Relaxed surfaces of Ag6Li3Mg (P4mm)

Miller indices refer to the conventional cell with roughly a = 3.2 Å, c = 16.1 Å. A slab's termination, or an adsorbate's site, needn't be the most stable one. Unless it was free, the lattice is the bulk crystal's, which may come from another functional.

A (105) slab (30 Ag, 15 Li and 5 Mg atoms), relaxed in r2SCAN with the first 10 atoms held:
50
Lattice="3.2514 0 0 0 22.5002 0 0 0 23.6135" pbc="T T F"
Ag 1.626 3.737 11.696
Ag 1.626 12.769 11.729
Li 0 1.569 11.782
Ag 0 6.058 11.771
Ag 1.626 8.38 11.845
Li 0 10.559 11.771
Mg 0 15.108 11.822
Ag 1.626 21.851 11.815
Ag 1.626 17.449 11.918
Li 0 19.639 11.855
Li 0 1.679 7.148
Li 0 6.117 7.115
Li 0 15.173 7.1
Mg 0 19.717 7.241
Ag 1.626 8.366 7.311
Ag 0 10.649 7.288
Ag 1.626 17.437 7.389
Ag 1.626 12.92 7.47
Ag 1.626 3.891 7.55
Ag 1.626 21.975 7.6
Ag 1.626 6.116 9.39
Ag 1.626 15.122 9.374
Ag 1.626 1.698 9.486
Li 0 12.925 9.549
Li 0 3.927 9.596
Ag 0 8.416 9.562
Ag 1.626 10.738 9.619
Mg 0 17.445 9.623
Ag 1.626 19.787 9.675
Li 0 21.999 9.662
Ag 1.626 1.405 13.91
Ag 0 3.737 13.977
Li 0 8.201 13.954
Ag 1.626 10.436 13.969
Mg 0 12.768 14.022
Li 0 17.312 14.048
Li 0 21.728 14.012
Ag 1.626 6.047 14.194
Ag 1.626 15.082 14.227
Ag 1.626 19.535 14.155
Ag 1.626 8.279 16.031
Ag 1.626 17.305 16.088
Ag 1.626 21.751 16.081
Ag 0 1.528 16.238
Ag 1.626 3.809 16.234
Ag 1.626 12.814 16.255
Mg 0 10.536 16.417
Li 0 6.046 16.469
Li 0 15.072 16.533
Li 0 19.523 16.461

A (001) slab (6 Ag, 3 Li and 1 Mg atoms), relaxed in r2SCAN with the first 4 atoms held:
10
Lattice="3.2514 0 0 0 3.2514 0 0 0 28.4452" pbc="T T F"
Ag 1.626 1.626 11.954
Li 0 0 13.407
Ag 1.626 1.626 14.905
Mg 0 0 16.589
Li 0 0 7.201
Ag 1.626 1.626 8.643
Ag 0 0 10.303
Ag 1.626 1.626 18.282
Li 0 0 19.824
Ag 1.626 1.626 21.244
